Relaxed surfaces of PbSc5Ru4 (R-3m)

Miller indices refer to the conventional cell with roughly a = 4.6 Å, c = 28.4 Å. A slab's termination, or an adsorbate's site, needn't be the most stable one. Unless it was free, the lattice is the bulk crystal's, which may come from another functional.

A (0001) slab (4 Pb, 16 Ru and 20 Sc atoms), relaxed in r2SCAN:
40
Lattice="4.6203 0 0 0 8.0026 0 0 0 33.9377" pbc="T T F"
Pb 0 0.028 7.488
Sc 0 2.801 8.674
Sc 2.31 6.52 8.693
Ru 2.31 1.283 9.414
Ru 0 5.37 9.543
Sc 0 0.029 10.46
Sc 2.31 3.97 10.489
Ru 0 2.678 11.263
Ru 2.31 6.667 11.315
Sc 2.31 1.334 12.19
Sc 0 5.34 12.229
Ru 0 0.007 13.147
Ru 2.31 4 13.148
Sc 0 2.664 13.927
Sc 2.31 6.675 13.937
Ru 2.31 1.334 15.047
Ru 0 5.335 15.064
Sc 0 0.001 15.756
Sc 2.31 4.002 15.759
Pb 0 2.66 16.969
Pb 2.31 6.676 16.969
Sc 2.31 1.333 18.182
Sc 0 5.334 18.179
Ru 0 -0.001 18.891
Ru 2.31 4.001 18.874
Sc 0 2.661 20
Sc 2.31 6.672 20.01
Ru 2.31 1.327 20.791
Ru 0 5.337 20.79
Sc 0 0 21.748
Sc 2.31 3.996 21.708
Ru 0 2.669 22.623
Ru 2.31 6.659 22.675
Sc 0 5.367 23.449
Sc 2.31 1.305 23.478
Ru 2.31 3.966 24.394
Ru 0 0.05 24.523
Sc 0 2.816 25.245
Sc 2.31 6.535 25.264
Pb 2.31 1.306 26.45

A (0001) slab (2 Pb, 8 Ru and 10 Sc atoms), relaxed in r2SCAN with the first 10 atoms held:
20
Lattice="4.6203 0 0 -2.3102 4.0013 0 0 0 32.7261" pbc="T T F"
Ru 2.31 1.334 11.926
Sc 0 0 12.722
Ru 0 2.668 13.834
Sc 2.31 1.334 14.546
Pb 0 0 15.757
Sc 0 2.668 16.969
Ru 2.31 1.334 17.68
Sc 0 0 18.792
Ru 0 2.668 19.589
Sc 2.31 1.334 20.517
Sc 0 0 7.494
Ru 0 2.668 8.332
Sc 2.31 1.334 9.243
Ru 0 0 10.066
Sc 0 2.668 10.995
Ru 0 0 21.42
Sc 0 2.668 22.254
Ru 2.31 1.334 23.306
Sc 0 0 23.995
Pb 0 2.668 25.337
